Relaxed point defects in Sc3In2Te6 (C2/m)

Each is one defect in a periodic cell, named by the atoms that it adds and removes. Nearby atoms may have rearranged, and its site needn't be the most stable one. Unless it was free, the lattice is the bulk crystal's, which may come from another functional.

One interstitial B atom (BIn12Sc18Te36), relaxed in r2SCAN+rVV10 with the lattice free:
67
Lattice="-9.5449 0 -15.3292 -20.3517 -6.2426 -15.3119 -40.7032 -0.0004 -30.624" pbc="T T T"
Te -63.447 -6.242 -55.285
Te -61.032 -6.224 -51.976
Te -58.676 -6.225 -47.597
Te -55.073 -4.157 -47.648
Sc -53.904 -2.125 -45.968
Te -49.05 -6.232 -44.301
Te -49.199 -2.045 -44.155
Te -52.571 -4.05 -44.141
B -51.465 -2.065 -43.687
In -47.774 -4.252 -42.108
Te -50.274 -4.217 -40.032
Te -43.084 -4.14 -40.01
Te -46.676 -2.072 -40.014
Sc -41.89 -6.192 -38.3
Sc -45.475 -4.101 -38.305
Sc -49.046 -2.128 -38.3
Sc -41.888 -2.105 -38.3
Te -44.275 -6.225 -36.658
Te -47.874 -4.155 -36.605
Te -40.682 -4.154 -36.612
Te -44.284 -2.067 -36.608
In -43.11 -4.159 -34.473
In -35.894 -4.235 -34.501
In -39.545 -2.04 -34.442
Te -34.712 -2.056 -32.402
Te -41.92 -6.221 -32.279
Te -38.313 -4.15 -32.326
Te -41.927 -2.073 -32.275
Sc -40.686 -4.145 -30.658
Sc -33.526 -4.071 -30.73
Sc -37.07 -2.101 -30.728
Sc -33.537 -0.015 -30.726
Sc -37.115 -6.239 -30.635
Te -35.895 -4.122 -28.984
Te -28.713 -4.145 -28.954
Te -32.335 -2.058 -28.989
Te -35.903 -0.01 -29.015
In -31.101 -4.047 -26.788
In -34.72 -2.051 -26.81
In -27.526 -2.05 -26.804
Te -29.894 -6.189 -24.671
Te -22.789 -2.053 -24.721
Te -26.356 -4.139 -24.647
Te -29.922 -2.051 -24.642
Te -26.33 -0.009 -24.613
Sc -25.133 -6.24 -22.989
Sc -21.556 -4.146 -22.992
Sc -28.72 -4.059 -22.92
Sc -25.184 -2.112 -22.926
Sc -28.702 -0.026 -22.924
Te -20.32 -2.074 -21.376
Te -23.926 -4.158 -21.303
Te -27.529 -2.055 -21.223
In -19.14 -4.151 -19.186
In -22.694 -2.042 -19.228
In -15.55 -2.042 -19.18
Te -21.57 -4.15 -17.012
Te -17.962 -2.065 -17.018
Te -14.348 0 -16.958
Sc -20.359 -6.191 -15.346
Sc -16.773 -4.1 -15.321
Sc -20.356 -2.102 -15.325
Te -15.564 -2.075 -13.62
Te -11.908 -0.123 -13.56
In -14.495 -4.212 -11.465
In -10.776 -2.052 -10.785
Te -7.196 -0.003 -6.043
